Relaxed structures: Pna21 LiB3O5(100) on P63/mmc InSe(0001)

3 cells of LiB3O5(100) on 8 of InSe(0001), with [010] along [1-100]; the film is strained by +3.9% and −4.9% in the plane and −0.4% along its normal. The learned potential PET-MAD placed the film on the substrate, for up to three pairs of terminations. DFT then relaxed up to 6 Å on each side of the interface, with the rest of the substrate held and the rest of the film rigid, and the same atoms of each slab alone.

The interface (90 B, 48 In, 30 Li, 150 O and 48 Se atoms), relaxed in r2SCAN+rVV10:
366
Lattice="0 6.9726 0 -16.1025 0 0 0 0 61.44" pbc="T T F"
Se -16.096 2.33 6.929
Se -12.07 2.33 6.929
Se -8.045 2.33 6.929
Se -4.019 2.33 6.929
Se -14.083 5.816 6.929
Se -10.058 5.816 6.929
Se -6.032 5.816 6.929
Se -2.006 5.816 6.929
In -14.084 1.17 8.198
In -10.058 1.17 8.198
In -6.033 1.17 8.198
In -2.007 1.17 8.198
In -16.097 4.656 8.198
In -12.071 4.656 8.198
In -8.045 4.656 8.198
In -4.02 4.656 8.198
In -14.09 1.162 10.996
In -10.064 1.162 10.996
In -6.038 1.162 10.996
In -2.013 1.162 10.996
In -12.077 4.648 10.996
In -8.051 4.648 10.996
In -4.026 4.648 10.996
In 0 4.648 10.996
Se -12.077 2.324 12.264
Se -8.051 2.324 12.264
Se -4.026 2.324 12.264
Se 0 2.324 12.264
Se -14.09 5.81 12.264
Se -10.064 5.81 12.264
Se -6.038 5.81 12.264
Se -2.013 5.81 12.264
Se -14.09 1.162 15.393
Se -10.064 1.162 15.393
Se -6.038 1.162 15.393
Se -2.013 1.162 15.393
Se -12.077 4.648 15.393
Se -8.051 4.648 15.393
Se -4.026 4.648 15.393
Se 0 4.648 15.393
In -12.077 2.324 16.66
In -8.051 2.324 16.66
In -4.026 2.324 16.66
In 0 2.324 16.66
In -14.09 5.81 16.66
In -10.064 5.81 16.66
In -6.038 5.81 16.66
In -2.013 5.81 16.66
In -12.077 2.324 19.452
In -8.051 2.324 19.452
In -4.026 2.324 19.452
In 0 2.324 19.452
In -14.09 5.81 19.452
In -10.064 5.81 19.452
In -6.038 5.81 19.452
In -2.013 5.81 19.452
Se -14.09 1.162 20.719
Se -10.064 1.162 20.719
Se -6.038 1.162 20.719
Se -2.013 1.162 20.719
Se -12.077 4.648 20.719
Se -8.051 4.648 20.719
Se -4.026 4.648 20.719
Se 0 4.648 20.719
Se -12.077 2.324 23.848
Se -8.051 2.324 23.848
Se -4.026 2.324 23.848
Se 0 2.324 23.848
Se -14.09 5.81 23.848
Se -10.064 5.81 23.848
Se -6.038 5.81 23.848
Se -2.013 5.81 23.848
In -14.092 1.162 25.137
In -10.067 1.164 25.148
In -6.034 1.161 25.11
In -2.012 1.161 25.096
In -12.079 4.639 25.089
In 0 4.649 25.104
In -8.051 4.65 25.097
In -4.025 4.659 25.112
In -14.136 1.116 27.947
In -5.978 1.168 27.899
In -2.009 1.188 27.869
In -12.092 4.627 27.853
In -8.026 4.704 27.871
In -4.007 4.725 27.893
In -0.019 4.652 27.873
In -10.05 1.108 27.977
Se -8.001 2.364 29.109
Se -3.995 2.408 29.138
Se -12.096 2.306 29.165
Se -0.032 2.35 29.171
Se -14.084 5.743 29.158
Se -10.088 5.731 29.162
Se -6.039 5.838 29.191
Se -1.986 5.854 29.173
O -3.902 0.399 31.448
O -9.268 0.623 31.488
O -14.62 0.73 31.491
Li -2.487 1.453 31.677
Li -13.085 1.604 31.703
Li -7.778 1.552 31.727
B -4.762 0.069 32.341
B -15.47 0.281 32.344
B -10.114 0.2 32.355
O -11.444 0.726 32.49
O -6.053 0.69 32.497
O -0.715 0.778 32.468
O -9.83 6.18 33.347
O -15.171 6.252 33.327
O -4.514 6.072 33.359
B -12.099 0.69 33.687
B -6.72 0.672 33.688
B -1.368 0.719 33.666
O -13.069 1.588 33.886
O -7.693 1.577 33.872
O -2.385 1.572 33.853
B -10.591 6.019 34.44
B -15.932 6.07 34.416
B -5.253 5.968 34.47
O -11.778 6.708 34.647
O -1.02 6.751 34.629
O -9.174 3.148 34.744
O -6.419 6.694 34.66
O -3.841 3.141 34.76
O -14.551 3.155 34.76
B -13.651 2.077 35.109
B -8.277 2.069 35.097
B -2.931 2.069 35.094
B -14.502 4.306 35.4
B -9.144 4.286 35.409
B -3.788 4.275 35.431
O -15.565 5.203 35.415
O -10.222 5.166 35.448
O -4.874 5.144 35.498
O -14.447 1.002 35.787
O -9.077 0.998 35.785
O -3.712 0.995 35.792
O -1.849 2.468 36.044
O -12.592 2.484 36.072
O -7.223 2.479 36.065
Li -13.106 6.579 36.137
Li -7.751 6.568 36.142
Li -2.362 6.573 36.127
O -13.435 4.693 36.209
O -8.077 4.679 36.214
O -2.701 4.681 36.203
B -1.823 3.675 36.642
B -12.562 3.691 36.666
B -7.195 3.683 36.667
B -15.28 1.353 36.811
B -9.911 1.354 36.808
B -4.542 1.35 36.816
O -10.849 0.396 37.227
O -5.479 0.394 37.236
O -0.114 0.394 37.228
O -15.27 2.542 37.442
O -9.907 2.547 37.435
O -4.536 2.546 37.441
Li -15.864 5.49 37.415
Li -10.503 5.492 37.428
Li -5.151 5.494 37.449
O -11.743 4.026 37.716
O -6.38 4.02 37.719
O -1.003 4.014 37.692
B -11.897 0.783 38.052
B -6.529 0.783 38.052
B -1.162 0.783 38.052
O -12.959 6.911 38.063
O -7.591 6.911 38.063
O -2.224 6.911 38.063
B -10.945 2.967 38.391
B -5.577 2.967 38.391
B -0.21 2.967 38.391
O -11.857 1.9 38.806
O -6.489 1.9 38.806
O -1.122 1.9 38.806
O -14.546 5.386 38.865
O -9.178 5.386 38.865
O -3.811 5.386 38.865
B -13.63 6.455 39.269
B -8.263 6.455 39.269
B -2.895 6.455 39.269
O -15.644 3.417 39.6
O -10.277 3.417 39.6
O -4.909 3.417 39.6
B -14.584 4.264 39.611
B -9.217 4.264 39.611
B -3.849 4.264 39.611
O -14.466 0.551 39.893
O -9.099 0.551 39.893
O -3.731 0.551 39.893
Li -13.236 2.018 40.245
Li -7.869 2.018 40.245
Li -2.501 2.018 40.245
O -12.614 6.042 40.242
O -7.247 6.042 40.242
O -1.879 6.042 40.242
O -13.535 3.885 40.437
O -8.168 3.885 40.437
O -2.8 3.885 40.437
B -15.3 0.208 40.93
B -9.933 0.208 40.93
B -4.565 0.208 40.93
B -12.617 4.848 40.865
B -7.25 4.848 40.865
B -1.882 4.848 40.865
O -10.846 1.176 41.357
O -5.478 1.176 41.357
O -0.111 1.176 41.357
Li -15.92 3.042 41.555
Li -10.553 3.042 41.555
Li -5.185 3.042 41.555
O -15.294 5.986 41.552
O -9.926 5.986 41.552
O -4.559 5.986 41.552
O -11.78 4.509 41.9
O -6.413 4.509 41.9
O -1.045 4.509 41.9
B -11.892 0.793 42.184
B -6.525 0.793 42.184
B -1.157 0.793 42.184
O -12.953 1.64 42.196
O -7.585 1.64 42.196
O -2.218 1.64 42.196
B -10.944 5.578 42.524
B -5.577 5.578 42.524
B -0.209 5.578 42.524
O -11.858 6.647 42.936
O -6.49 6.647 42.936
O -1.123 6.647 42.936
O -14.541 3.162 42.996
O -9.174 3.162 42.996
O -3.807 3.162 42.996
B -13.629 2.09 43.401
B -8.262 2.09 43.401
B -2.894 2.09 43.401
B -14.58 4.283 43.742
B -9.212 4.283 43.742
B -3.845 4.283 43.742
O -15.639 5.131 43.731
O -10.272 5.131 43.731
O -4.904 5.131 43.731
O -14.463 1.023 44.029
O -9.096 1.023 44.029
O -3.728 1.023 44.029
O -12.615 2.501 44.375
O -7.247 2.501 44.375
O -1.879 2.501 44.375
Li -13.235 6.529 44.378
Li -7.867 6.529 44.378
Li -2.5 6.529 44.378
O -13.533 4.662 44.57
O -8.165 4.662 44.57
O -2.798 4.662 44.57
B -12.618 3.696 44.997
B -7.25 3.696 44.997
B -1.883 3.696 44.997
B -15.301 1.364 45.064
B -9.933 1.364 45.064
B -4.566 1.364 45.064
O -10.85 0.4 45.491
O -5.483 0.4 45.491
O -0.115 0.4 45.491
O -15.296 2.56 45.684
O -9.928 2.56 45.684
O -4.561 2.56 45.684
Li -15.92 5.504 45.684
Li -10.553 5.504 45.684
Li -5.185 5.504 45.684
O -11.782 4.036 46.034
O -6.414 4.036 46.034
O -1.047 4.036 46.034
B -11.897 0.783 46.319
B -6.529 0.783 46.319
B -1.162 0.783 46.319
O -12.959 6.911 46.33
O -7.591 6.911 46.33
O -2.224 6.911 46.33
B -10.945 2.967 46.658
B -5.577 2.967 46.658
B -0.21 2.967 46.658
O -11.857 1.9 47.073
O -6.489 1.9 47.073
O -1.122 1.9 47.073
O -14.546 5.386 47.132
O -9.178 5.386 47.132
O -3.811 5.386 47.132
B -13.63 6.455 47.536
B -8.263 6.455 47.536
B -2.895 6.455 47.536
O -15.644 3.417 47.867
O -10.277 3.417 47.867
O -4.909 3.417 47.867
B -14.584 4.264 47.878
B -9.217 4.264 47.878
B -3.849 4.264 47.878
O -14.425 0.53 48.225
O -9.057 0.53 48.225
O -3.689 0.53 48.225
Li -13.183 2 48.512
Li -7.816 2 48.512
Li -2.448 2 48.512
O -12.592 6.029 48.486
O -7.224 6.029 48.486
O -1.857 6.029 48.486
O -13.537 3.876 48.698
O -8.169 3.876 48.698
O -2.801 3.876 48.698
B -12.605 4.839 49.111
B -7.237 4.839 49.111
B -1.87 4.839 49.111
B -15.239 0.191 49.277
B -9.872 0.191 49.277
B -4.504 0.191 49.277
O -10.739 1.194 49.735
O -5.372 1.194 49.735
O -0.004 1.194 49.735
Li -15.803 3.09 49.785
Li -10.436 3.09 49.785
Li -5.068 3.09 49.785
O -15.277 5.958 49.877
O -9.909 5.958 49.877
O -4.542 5.958 49.877
O -11.774 4.489 50.133
O -6.406 4.489 50.133
O -1.039 4.489 50.133
B -11.816 0.807 50.524
B -6.448 0.807 50.524
B -1.081 0.807 50.524
O -12.875 1.705 50.489
O -7.507 1.705 50.489
O -2.14 1.705 50.489
B -10.983 5.553 50.827
B -5.616 5.553 50.827
B -0.248 5.553 50.827
O -11.876 6.638 51.178
O -6.508 6.638 51.178
O -1.141 6.638 51.178
O -14.452 3.236 51.275
O -9.085 3.236 51.275
O -3.717 3.236 51.275
B -13.266 2.544 51.502
B -7.899 2.544 51.502
B -2.531 2.544 51.502
O -15.798 5.04 52.058
O -10.43 5.04 52.058
O -5.063 5.04 52.058
B -14.82 4.15 52.253
B -9.453 4.15 52.253
B -4.085 4.15 52.253
O -12.547 2.691 52.625
O -7.179 2.691 52.625
O -1.812 2.691 52.625
O -14.216 4.152 53.479
O -8.848 4.152 53.479
O -3.481 4.152 53.479
B -12.873 3.655 53.638
B -7.505 3.655 53.638
B -2.138 3.655 53.638
Li -15.898 4.888 54.223
Li -10.531 4.888 54.223
Li -5.163 4.888 54.223
O -12.053 4.083 54.522
O -6.685 4.083 54.522
O -1.317 4.083 54.522

The strained slab of Pna21 LiB3O5(100) alone (90 B, 30 Li and 150 O atoms), relaxed in r2SCAN+rVV10:
270
Lattice="0 6.9726 0 -16.1025 0 0 0 0 38.4" pbc="T T F"
O -14.676 0.566 7.632
O -9.311 0.565 7.636
O -3.941 0.562 7.638
Li -13.154 1.411 7.873
Li -7.79 1.412 7.875
Li -2.419 1.407 7.875
B -15.497 0.176 8.532
B -10.133 0.174 8.535
B -4.767 0.177 8.539
O -11.466 0.712 8.694
O -6.1 0.716 8.693
O -0.729 0.709 8.694
O -15.2 6.186 9.556
O -9.83 6.183 9.557
O -4.46 6.184 9.559
B -12.103 0.694 9.903
B -6.735 0.694 9.903
B -1.366 0.691 9.903
O -13.088 1.581 10.093
O -7.72 1.58 10.093
O -2.352 1.577 10.093
B -15.94 6.037 10.667
B -10.572 6.038 10.666
B -5.206 6.042 10.665
O -11.756 6.736 10.877
O -6.39 6.738 10.88
O -1.021 6.734 10.879
O -14.553 3.151 10.987
O -9.185 3.152 10.987
O -3.813 3.153 10.99
B -13.649 2.073 11.329
B -8.279 2.075 11.329
B -2.913 2.071 11.328
B -14.496 4.295 11.642
B -9.128 4.295 11.643
B -3.764 4.298 11.644
O -15.566 5.182 11.676
O -10.199 5.183 11.674
O -4.833 5.188 11.675
O -14.436 0.999 12.019
O -9.068 1.002 12.021
O -3.7 0.999 12.023
O -12.575 2.478 12.282
O -7.207 2.477 12.286
O -1.844 2.479 12.286
O -13.422 4.691 12.434
O -8.053 4.689 12.434
O -2.686 4.688 12.434
Li -13.089 6.579 12.368
Li -7.723 6.579 12.369
Li -2.354 6.578 12.369
B -12.546 3.687 12.883
B -7.176 3.687 12.886
B -1.81 3.687 12.887
B -15.265 1.356 13.041
B -9.9 1.357 13.042
B -4.532 1.357 13.043
O -10.833 0.394 13.462
O -5.466 0.394 13.461
O -0.097 0.395 13.462
O -15.253 2.545 13.675
O -9.887 2.548 13.672
O -4.518 2.549 13.673
Li -15.856 5.493 13.66
Li -10.488 5.492 13.659
Li -5.121 5.493 13.66
O -11.727 4.019 13.938
O -6.36 4.021 13.942
O -0.994 4.021 13.943
B -11.883 0.784 14.286
B -6.515 0.784 14.286
B -1.147 0.784 14.286
O -12.944 6.912 14.297
O -7.577 6.912 14.297
O -2.209 6.912 14.297
B -10.93 2.969 14.624
B -5.563 2.969 14.624
B -0.195 2.969 14.624
O -11.842 1.901 15.04
O -6.475 1.901 15.04
O -1.107 1.901 15.04
O -14.532 5.387 15.099
O -9.164 5.387 15.099
O -3.797 5.387 15.099
B -13.616 6.456 15.503
B -8.249 6.456 15.503
B -2.881 6.456 15.503
O -15.63 3.419 15.834
O -10.263 3.419 15.834
O -4.895 3.419 15.834
B -14.57 4.266 15.845
B -9.203 4.266 15.845
B -3.835 4.266 15.845
O -14.452 0.552 16.127
O -9.084 0.552 16.127
O -3.717 0.552 16.127
Li -13.222 2.019 16.479
Li -7.854 2.019 16.479
Li -2.487 2.019 16.479
O -12.6 6.043 16.475
O -7.233 6.043 16.475
O -1.865 6.043 16.475
O -13.521 3.887 16.671
O -8.154 3.887 16.671
O -2.786 3.887 16.671
B -12.603 4.85 17.099
B -7.235 4.85 17.099
B -1.868 4.85 17.099
B -15.286 0.21 17.164
B -9.918 0.21 17.164
B -4.551 0.21 17.164
O -10.832 1.178 17.591
O -5.464 1.178 17.591
O -0.097 1.178 17.591
Li -15.906 3.044 17.789
Li -10.539 3.044 17.789
Li -5.171 3.044 17.789
O -15.28 5.988 17.786
O -9.912 5.988 17.786
O -4.544 5.988 17.786
O -11.766 4.511 18.134
O -6.399 4.511 18.134
O -1.031 4.511 18.134
B -11.878 0.795 18.418
B -6.51 0.795 18.418
B -1.143 0.795 18.418
O -12.938 1.641 18.43
O -7.571 1.641 18.43
O -2.204 1.641 18.43
B -10.93 5.58 18.758
B -5.563 5.58 18.758
B -0.195 5.58 18.758
O -14.527 3.163 19.23
O -9.16 3.163 19.23
O -3.792 3.163 19.23
O -11.843 6.649 19.17
O -6.476 6.649 19.17
O -1.108 6.649 19.17
B -13.615 2.091 19.635
B -8.247 2.091 19.635
B -2.88 2.091 19.635
B -14.566 4.285 19.976
B -9.198 4.285 19.976
B -3.83 4.285 19.976
O -15.625 5.133 19.965
O -10.257 5.133 19.965
O -4.89 5.133 19.965
O -14.449 1.025 20.263
O -9.082 1.025 20.263
O -3.714 1.025 20.263
O -12.6 2.503 20.609
O -7.233 2.503 20.609
O -1.865 2.503 20.609
Li -13.221 6.53 20.612
Li -7.853 6.53 20.612
Li -2.486 6.53 20.612
O -13.519 4.663 20.804
O -8.151 4.663 20.804
O -2.784 4.663 20.804
B -12.604 3.698 21.231
B -7.236 3.698 21.231
B -1.869 3.698 21.231
B -15.287 1.365 21.298
B -9.919 1.365 21.298
B -4.552 1.365 21.298
O -10.836 0.401 21.725
O -5.469 0.401 21.725
O -0.101 0.401 21.725
O -15.281 2.561 21.918
O -9.914 2.561 21.918
O -4.546 2.561 21.918
Li -15.906 5.506 21.919
Li -10.538 5.506 21.919
Li -5.171 5.506 21.919
O -11.768 4.038 22.268
O -6.4 4.038 22.268
O -1.033 4.038 22.268
B -11.883 0.784 22.553
B -6.515 0.784 22.553
B -1.147 0.784 22.553
O -12.944 6.912 22.564
O -7.577 6.912 22.564
O -2.209 6.912 22.564
B -10.93 2.969 22.892
B -5.563 2.969 22.892
B -0.195 2.969 22.892
O -11.842 1.901 23.307
O -6.475 1.901 23.307
O -1.107 1.901 23.307
O -14.532 5.387 23.366
O -9.164 5.387 23.366
O -3.797 5.387 23.366
B -13.616 6.456 23.77
B -8.249 6.456 23.77
B -2.881 6.456 23.77
O -15.63 3.419 24.101
O -10.263 3.419 24.101
O -4.895 3.419 24.101
B -14.57 4.266 24.112
B -9.203 4.266 24.112
B -3.835 4.266 24.112
O -14.41 0.532 24.459
O -9.043 0.532 24.459
O -3.675 0.532 24.459
Li -13.169 2.001 24.746
Li -7.801 2.001 24.746
Li -2.434 2.001 24.746
O -12.578 6.03 24.72
O -7.21 6.03 24.72
O -1.843 6.03 24.72
O -13.522 3.877 24.932
O -8.155 3.877 24.932
O -2.787 3.877 24.932
B -12.591 4.841 25.345
B -7.223 4.841 25.345
B -1.855 4.841 25.345
B -15.225 0.193 25.511
B -9.858 0.193 25.511
B -4.49 0.193 25.511
O -16.093 1.196 25.969
O -10.725 1.196 25.969
O -5.357 1.196 25.969
Li -15.789 3.092 26.018
Li -10.421 3.092 26.018
Li -5.054 3.092 26.018
O -15.263 5.96 26.111
O -9.895 5.96 26.111
O -4.528 5.96 26.111
O -11.759 4.491 26.366
O -6.392 4.491 26.366
O -1.024 4.491 26.366
O -12.861 1.707 26.723
O -7.493 1.707 26.723
O -2.126 1.707 26.723
B -11.801 0.809 26.758
B -6.434 0.809 26.758
B -1.066 0.809 26.758
B -10.969 5.555 27.06
B -5.601 5.555 27.06
B -0.234 5.555 27.06
O -11.862 6.64 27.412
O -6.494 6.64 27.412
O -1.127 6.64 27.412
O -14.438 3.238 27.509
O -9.07 3.238 27.509
O -3.703 3.238 27.509
B -13.252 2.545 27.736
B -7.885 2.545 27.736
B -2.517 2.545 27.736
O -15.784 5.042 28.292
O -10.416 5.042 28.292
O -5.048 5.042 28.292
B -14.806 4.152 28.487
B -9.439 4.152 28.487
B -4.071 4.152 28.487
O -12.533 2.692 28.859
O -7.165 2.692 28.859
O -1.798 2.692 28.859
O -14.202 4.154 29.713
O -8.834 4.154 29.713
O -3.467 4.154 29.713
B -12.859 3.657 29.872
B -7.491 3.657 29.872
B -2.124 3.657 29.872
Li -15.884 4.889 30.457
Li -10.517 4.889 30.457
Li -5.149 4.889 30.457
O -12.038 4.085 30.756
O -6.671 4.085 30.756
O -1.303 4.085 30.756

The interface (90 B, 48 In, 30 Li, 150 O and 48 Se atoms), relaxed in r2SCAN+rVV10:
366
Lattice="0 6.9726 0 -16.1025 0 0 0 0 60.48" pbc="T T F"
Se -16.096 2.33 7.598
Se -12.07 2.33 7.598
Se -8.045 2.33 7.598
Se -4.019 2.33 7.598
Se -14.083 5.816 7.598
Se -10.058 5.816 7.598
Se -6.032 5.816 7.598
Se -2.006 5.816 7.598
In -14.084 1.17 8.867
In -10.058 1.17 8.867
In -6.033 1.17 8.867
In -2.007 1.17 8.867
In -16.097 4.656 8.867
In -12.071 4.656 8.867
In -8.045 4.656 8.867
In -4.02 4.656 8.867
In -14.09 1.162 11.665
In -10.064 1.162 11.665
In -6.038 1.162 11.665
In -2.013 1.162 11.665
In -12.077 4.648 11.665
In -8.051 4.648 11.665
In -4.026 4.648 11.665
In 0 4.648 11.665
Se -12.077 2.324 12.933
Se -8.051 2.324 12.933
Se -4.026 2.324 12.933
Se 0 2.324 12.933
Se -14.09 5.81 12.933
Se -10.064 5.81 12.933
Se -6.038 5.81 12.933
Se -2.013 5.81 12.933
Se -14.09 1.162 16.062
Se -10.064 1.162 16.062
Se -6.038 1.162 16.062
Se -2.013 1.162 16.062
Se -12.077 4.648 16.062
Se -8.051 4.648 16.062
Se -4.026 4.648 16.062
Se 0 4.648 16.062
In -12.077 2.324 17.33
In -8.051 2.324 17.33
In -4.026 2.324 17.33
In 0 2.324 17.33
In -14.09 5.81 17.33
In -10.064 5.81 17.33
In -6.038 5.81 17.33
In -2.013 5.81 17.33
In -12.077 2.324 20.121
In -8.051 2.324 20.121
In -4.026 2.324 20.121
In 0 2.324 20.121
In -14.09 5.81 20.121
In -10.064 5.81 20.121
In -6.038 5.81 20.121
In -2.013 5.81 20.121
Se -14.09 1.162 21.388
Se -10.064 1.162 21.388
Se -6.038 1.162 21.388
Se -2.013 1.162 21.388
Se -12.077 4.648 21.388
Se -8.051 4.648 21.388
Se -4.026 4.648 21.388
Se 0 4.648 21.388
Se -12.077 2.324 24.517
Se -8.051 2.324 24.517
Se -4.026 2.324 24.517
Se 0 2.324 24.517
Se -14.09 5.81 24.517
Se -10.064 5.81 24.517
Se -6.038 5.81 24.517
Se -2.013 5.81 24.517
In -14.086 1.159 25.772
In -10.064 1.168 25.779
In -6.042 1.165 25.784
In -2.014 1.157 25.774
In -8.05 4.647 25.78
In -12.078 4.65 25.793
In -4.025 4.65 25.789
In -0.001 4.654 25.796
In -14.061 1.16 28.547
In -2.016 1.113 28.551
In -10.069 1.218 28.561
In -6.065 1.168 28.57
In -12.074 4.648 28.592
In -0.004 4.643 28.599
In -8.048 4.659 28.564
In -4.035 4.652 28.584
Se -16.1 2.283 29.779
Se -4.016 2.298 29.798
Se -6.051 5.83 29.836
Se -10.051 5.863 29.8
Se -12.089 2.332 29.858
Se -8.057 2.349 29.858
Se -14.087 5.824 29.854
Se -2.024 5.793 29.88
O -10.383 4.021 32.42
O -15.75 4.077 32.413
O -4.994 4.069 32.407
B -10.135 2.745 32.925
B -15.515 2.795 32.917
B -4.759 2.78 32.896
O -5.636 1.866 33.145
B -15.103 5.048 33.089
B -9.747 5.006 33.088
B -4.365 5.037 33.1
O -10.999 1.817 33.164
O -0.284 1.889 33.206
O -14.151 2.546 33.347
O -8.787 2.517 33.395
O -3.413 2.542 33.376
O -15.791 6.218 33.377
O -10.435 6.176 33.368
O -5.053 6.208 33.377
O -8.513 4.843 33.684
O -13.879 4.865 33.697
O -3.141 4.862 33.709
Li -14.844 0.846 33.79
Li -9.458 0.793 33.769
Li -4.094 0.832 33.772
B -8.219 3.542 34.088
B -13.588 3.555 34.072
B -2.852 3.554 34.093
B -11.304 5.965 34.421
B -5.931 5.983 34.421
B -0.567 5.986 34.42
O -12.284 6.887 34.729
O -6.92 6.897 34.722
O -1.553 6.901 34.728
Li -11.788 1.769 34.825
Li -6.415 1.783 34.812
Li -1.063 1.784 34.854
O -11.164 4.847 35.146
O -5.792 4.861 35.141
O -0.432 4.862 35.138
O -12.9 3.28 35.206
O -7.522 3.285 35.219
O -2.167 3.289 35.229
O -14.368 0.365 35.642
O -9.005 0.362 35.639
O -3.639 0.367 35.639
B -13.304 6.497 35.598
B -7.934 6.504 35.598
B -2.57 6.507 35.599
B -12.245 4.351 35.996
B -6.869 4.361 35.996
B -1.505 4.365 36
O -15.893 1.929 36.43
O -10.524 1.928 36.428
O -5.159 1.93 36.427
O -13.228 5.38 36.355
O -7.853 5.389 36.355
O -2.486 5.396 36.362
B -15 0.848 36.857
B -9.633 0.848 36.855
B -4.266 0.85 36.855
B -15.95 3.031 37.203
B -10.586 3.027 37.205
B -5.216 3.031 37.203
O -11.669 3.847 37.224
O -6.291 3.861 37.223
O -0.921 3.862 37.223
O -15.819 6.761 37.493
O -10.451 6.761 37.494
O -5.084 6.762 37.493
O -13.973 1.257 37.826
O -8.606 1.257 37.826
O -3.238 1.257 37.826
Li -14.595 5.281 37.83
Li -9.227 5.281 37.83
Li -3.86 5.281 37.83
O -14.894 3.414 38.022
O -9.527 3.414 38.022
O -4.159 3.414 38.022
B -13.976 2.451 38.449
B -8.609 2.451 38.449
B -3.241 2.451 38.449
B -11.292 0.118 38.515
B -5.924 0.118 38.515
B -0.557 0.118 38.515
O -12.205 6.123 38.942
O -6.837 6.123 38.942
O -1.47 6.123 38.942
O -11.285 1.313 39.137
O -5.918 1.313 39.137
O -0.55 1.313 39.137
Li -11.912 4.257 39.14
Li -6.544 4.257 39.14
Li -1.177 4.257 39.14
O -13.139 2.79 39.485
O -7.772 2.79 39.485
O -2.404 2.79 39.485
O -14.312 5.659 39.781
O -8.944 5.659 39.781
O -3.577 5.659 39.781
B -13.251 6.506 39.769
B -7.884 6.506 39.769
B -2.516 6.506 39.769
B -12.303 1.721 40.109
B -6.936 1.721 40.109
B -1.568 1.721 40.109
O -13.217 0.652 40.521
O -7.849 0.652 40.521
O -2.482 0.652 40.521
O -15.9 4.137 40.581
O -10.533 4.137 40.581
O -5.165 4.137 40.581
B -14.988 5.209 40.986
B -9.621 5.209 40.986
B -4.253 5.209 40.986
O -11.631 2.168 41.316
O -6.263 2.168 41.316
O -0.896 2.168 41.316
B -15.939 3.016 41.327
B -10.571 3.016 41.327
B -5.204 3.016 41.327
O -15.822 6.276 41.614
O -10.455 6.276 41.614
O -5.087 6.276 41.614
Li -14.594 0.77 41.963
Li -9.226 0.77 41.963
Li -3.859 0.77 41.963
O -13.973 4.798 41.96
O -8.606 4.798 41.96
O -3.239 4.798 41.96
O -14.892 2.637 42.155
O -9.525 2.637 42.155
O -4.157 2.637 42.155
B -13.977 3.603 42.582
B -8.609 3.603 42.582
B -3.242 3.603 42.582
B -11.292 5.935 42.649
B -5.925 5.935 42.649
B -0.557 5.935 42.649
O -12.209 6.899 43.076
O -6.842 6.899 43.076
O -1.474 6.899 43.076
Li -11.912 1.795 43.269
Li -6.544 1.795 43.269
Li -1.177 1.795 43.269
O -11.287 4.739 43.269
O -5.92 4.739 43.269
O -0.552 4.739 43.269
O -13.141 3.263 43.619
O -7.773 3.263 43.619
O -2.406 3.263 43.619
O -14.318 0.388 43.915
O -8.95 0.388 43.915
O -3.583 0.388 43.915
B -13.256 6.516 43.904
B -7.888 6.516 43.904
B -2.521 6.516 43.904
B -12.303 4.332 44.243
B -6.936 4.332 44.243
B -1.569 4.332 44.243
O -15.905 1.913 44.717
O -10.537 1.913 44.717
O -5.17 1.913 44.717
O -13.216 5.399 44.658
O -7.848 5.399 44.658
O -2.481 5.399 44.658
B -14.989 0.844 45.121
B -9.622 0.844 45.121
B -4.254 0.844 45.121
B -15.943 3.035 45.463
B -10.576 3.035 45.463
B -5.208 3.035 45.463
O -11.636 3.882 45.452
O -6.268 3.882 45.452
O -0.901 3.882 45.452
O -15.825 6.748 45.745
O -10.458 6.748 45.745
O -5.09 6.748 45.745
O -13.973 1.257 46.094
O -8.606 1.257 46.094
O -3.238 1.257 46.094
Li -14.595 5.281 46.097
Li -9.227 5.281 46.097
Li -3.86 5.281 46.097
O -14.894 3.414 46.29
O -9.527 3.414 46.29
O -4.159 3.414 46.29
B -13.976 2.451 46.717
B -8.609 2.451 46.717
B -3.241 2.451 46.717
B -11.292 0.118 46.782
B -5.924 0.118 46.782
B -0.557 0.118 46.782
O -12.205 6.123 47.209
O -6.837 6.123 47.209
O -1.47 6.123 47.209
O -11.285 1.313 47.405
O -5.918 1.313 47.405
O -0.55 1.313 47.405
Li -11.912 4.257 47.407
Li -6.544 4.257 47.407
Li -1.177 4.257 47.407
O -13.139 2.79 47.753
O -7.772 2.79 47.753
O -2.404 2.79 47.753
O -14.335 5.689 48.012
O -8.967 5.689 48.012
O -3.6 5.689 48.012
B -13.257 6.512 48.032
B -7.889 6.512 48.032
B -2.522 6.512 48.032
B -12.31 1.725 48.378
B -6.943 1.725 48.378
B -1.575 1.725 48.378
O -13.193 0.639 48.807
O -7.826 0.639 48.807
O -2.458 0.639 48.807
O -15.894 4.156 48.874
O -10.526 4.156 48.874
O -5.159 4.156 48.874
B -14.919 5.189 49.237
B -9.551 5.189 49.237
B -4.184 5.189 49.237
O -11.678 2.212 49.588
O -6.31 2.212 49.588
O -0.943 2.212 49.588
B -15.976 3.042 49.63
B -10.609 3.042 49.63
B -5.241 3.042 49.63
O -15.587 6.261 50.008
O -10.22 6.261 50.008
O -4.852 6.261 50.008
O -13.848 4.697 50.104
O -8.48 4.697 50.104
O -3.113 4.697 50.104
Li -14.477 0.783 50.408
Li -9.11 0.783 50.408
Li -3.742 0.783 50.408
O -14.958 2.647 50.496
O -9.591 2.647 50.496
O -4.223 2.647 50.496
B -13.983 3.569 50.812
B -8.616 3.569 50.812
B -3.248 3.569 50.812
B -10.912 5.989 51.137
B -5.545 5.989 51.137
B -0.177 5.989 51.137
Li -12.196 1.72 51.419
Li -6.828 1.72 51.419
Li -1.461 1.72 51.419
O -11.209 4.681 51.509
O -5.841 4.681 51.509
O -0.474 4.681 51.509
O -11.468 0.026 51.865
O -6.101 0.026 51.865
O -0.733 0.026 51.865
O -13.112 3.335 51.863
O -7.745 3.335 51.863
O -2.377 3.335 51.863
O -13.7 0.662 52.062
O -8.333 0.662 52.062
O -2.965 0.662 52.062
B -12.416 4.503 52.148
B -7.049 4.503 52.148
B -1.681 4.503 52.148
B -12.812 6.743 52.338
B -7.444 6.743 52.338
B -2.077 6.743 52.338
O -13.017 5.467 52.873
O -7.649 5.467 52.873
O -2.282 5.467 52.873
